Relaxed surfaces of Pd2SiZn (P21)

Miller indices refer to the conventional cell with roughly a = 4.9 Å, b = 4.8 Å, c = 4.8 Å, beta = 92.6°. A slab's termination, or an adsorbate's site, needn't be the most stable one. Unless it was free, the lattice is the bulk crystal's, which may come from another functional.

A (100) slab (8 Pd, 4 Si and 4 Zn atoms), relaxed in RPBE:
16
Lattice="4.8841 0 0 0 4.9016 0 0 0 22.9" pbc="T T F"
Pd 4.366 1.555 7.308
Si 1.878 0.838 7.555
Zn 4.592 4.047 8.061
Pd 2.143 3.242 8.288
Zn 0.468 1.796 9.733
Pd 2.94 0.735 9.795
Si 2.969 3.298 10.653
Pd 0.57 4.256 10.767
Pd 4.314 1.805 12.133
Si 1.916 0.847 12.247
Pd 1.944 3.186 13.105
Zn 4.416 4.247 13.167
Pd 2.741 0.791 14.612
Zn 0.292 1.596 14.839
Si 3.006 3.289 15.345
Pd 0.518 4.006 15.592

A (100) slab with H added as an adsorbate (1 H, 16 Pd, 8 Si and 8 Zn atoms), relaxed in RPBE with the first 20 atoms held:
33
Lattice="4.8841 4.9016 0 -4.8841 4.9016 0 0 0 22.9" pbc="T T F"
Pd -0.518 1.555 6.058
Pd -0.518 6.457 6.058
Si -3.006 5.74 6.305
Si 1.878 5.74 6.305
Zn -0.292 4.047 6.811
Zn -0.292 8.948 6.811
Pd -2.741 3.242 7.038
Pd 2.143 3.242 7.038
Zn 0.468 1.796 8.483
Pd -1.944 5.636 8.545
Pd 2.94 5.636 8.545
Zn 0.468 6.697 8.483
Si -1.916 3.298 9.403
Si 2.969 3.298 9.403
Pd 0.57 4.256 9.517
Pd 0.57 9.157 9.517
Pd -0.57 1.805 10.883
Pd -0.57 6.706 10.883
Si -2.969 5.749 10.997
Si 1.916 5.749 10.997
Pd -2.942 3.195 11.839
Pd 1.942 3.173 11.868
Zn -0.479 4.264 11.913
Zn -0.474 9.146 11.916
Pd 2.736 5.709 13.348
Pd -2.137 5.684 13.442
Zn 0.281 1.646 13.538
Zn 0.281 6.558 13.554
Si -1.818 3.252 14.067
Si 3.035 3.328 14.101
Pd 0.528 4.068 14.328
Pd 0.562 8.953 14.376
H -3.412 5.567 14.745

A (100) slab with H added as an adsorbate (1 H, 16 Pd, 8 Si and 8 Zn atoms), relaxed in RPBE with the first 20 atoms held:
33
Lattice="4.8841 4.9016 0 -4.8841 4.9016 0 0 0 22.9" pbc="T T F"
Pd -0.518 1.555 6.058
Pd -0.518 6.457 6.058
Si -3.006 5.74 6.305
Si 1.878 5.74 6.305
Zn -0.292 4.047 6.811
Zn -0.292 8.948 6.811
Pd -2.741 3.242 7.038
Pd 2.143 3.242 7.038
Zn 0.468 1.796 8.483
Pd -1.944 5.636 8.545
Pd 2.94 5.636 8.545
Zn 0.468 6.697 8.483
Si -1.916 3.298 9.403
Si 2.969 3.298 9.403
Pd 0.57 4.256 9.517
Pd 0.57 9.157 9.517
Pd -0.57 1.805 10.883
Pd -0.57 6.706 10.883
Si -2.969 5.749 10.997
Si 1.916 5.749 10.997
Pd -2.954 3.185 11.847
Pd 1.938 3.19 11.892
Zn -0.457 4.246 11.945
Zn -0.485 9.142 11.924
Pd -2.171 5.692 13.352
Pd 2.722 5.693 13.351
Zn 0.276 1.661 13.563
Zn 0.246 6.548 13.557
Si -1.951 3.311 14.093
Si 2.913 3.298 14.21
Pd 0.455 8.95 14.356
Pd 0.356 4.068 14.461
H 1.909 3.492 15.461

A (100) slab with CO added as an adsorbate (1 C, 1 O, 16 Pd, 8 Si and 8 Zn atoms), relaxed in RPBE with the first 20 atoms held:
34
Lattice="4.8841 4.9016 0 -4.8841 4.9016 0 0 0 22.9" pbc="T T F"
Pd -0.518 1.555 6.058
Pd -0.518 6.457 6.058
Si -3.006 5.74 6.305
Si 1.878 5.74 6.305
Zn -0.292 4.047 6.811
Zn -0.292 8.948 6.811
Pd -2.741 3.242 7.038
Pd 2.143 3.242 7.038
Zn 0.468 1.796 8.483
Pd -1.944 5.636 8.545
Pd 2.94 5.636 8.545
Zn 0.468 6.697 8.483
Si -1.916 3.298 9.403
Si 2.969 3.298 9.403
Pd 0.57 4.256 9.517
Pd 0.57 9.157 9.517
Pd -0.57 1.805 10.883
Pd -0.57 6.706 10.883
Si -2.969 5.749 10.997
Si 1.916 5.749 10.997
Pd 1.948 3.192 11.826
Pd -2.952 3.174 11.908
Zn -0.465 4.237 11.908
Zn -0.421 9.141 11.988
Pd -2.131 5.693 13.339
Pd 2.748 5.678 13.363
Zn 0.307 1.563 13.574
Zn 0.299 6.483 13.569
Si -1.815 3.268 14.088
Si 2.999 3.269 14.055
Pd 0.547 3.982 14.342
Pd 0.643 8.845 14.534
C 0.668 8.949 16.498
O 0.641 9.025 17.646
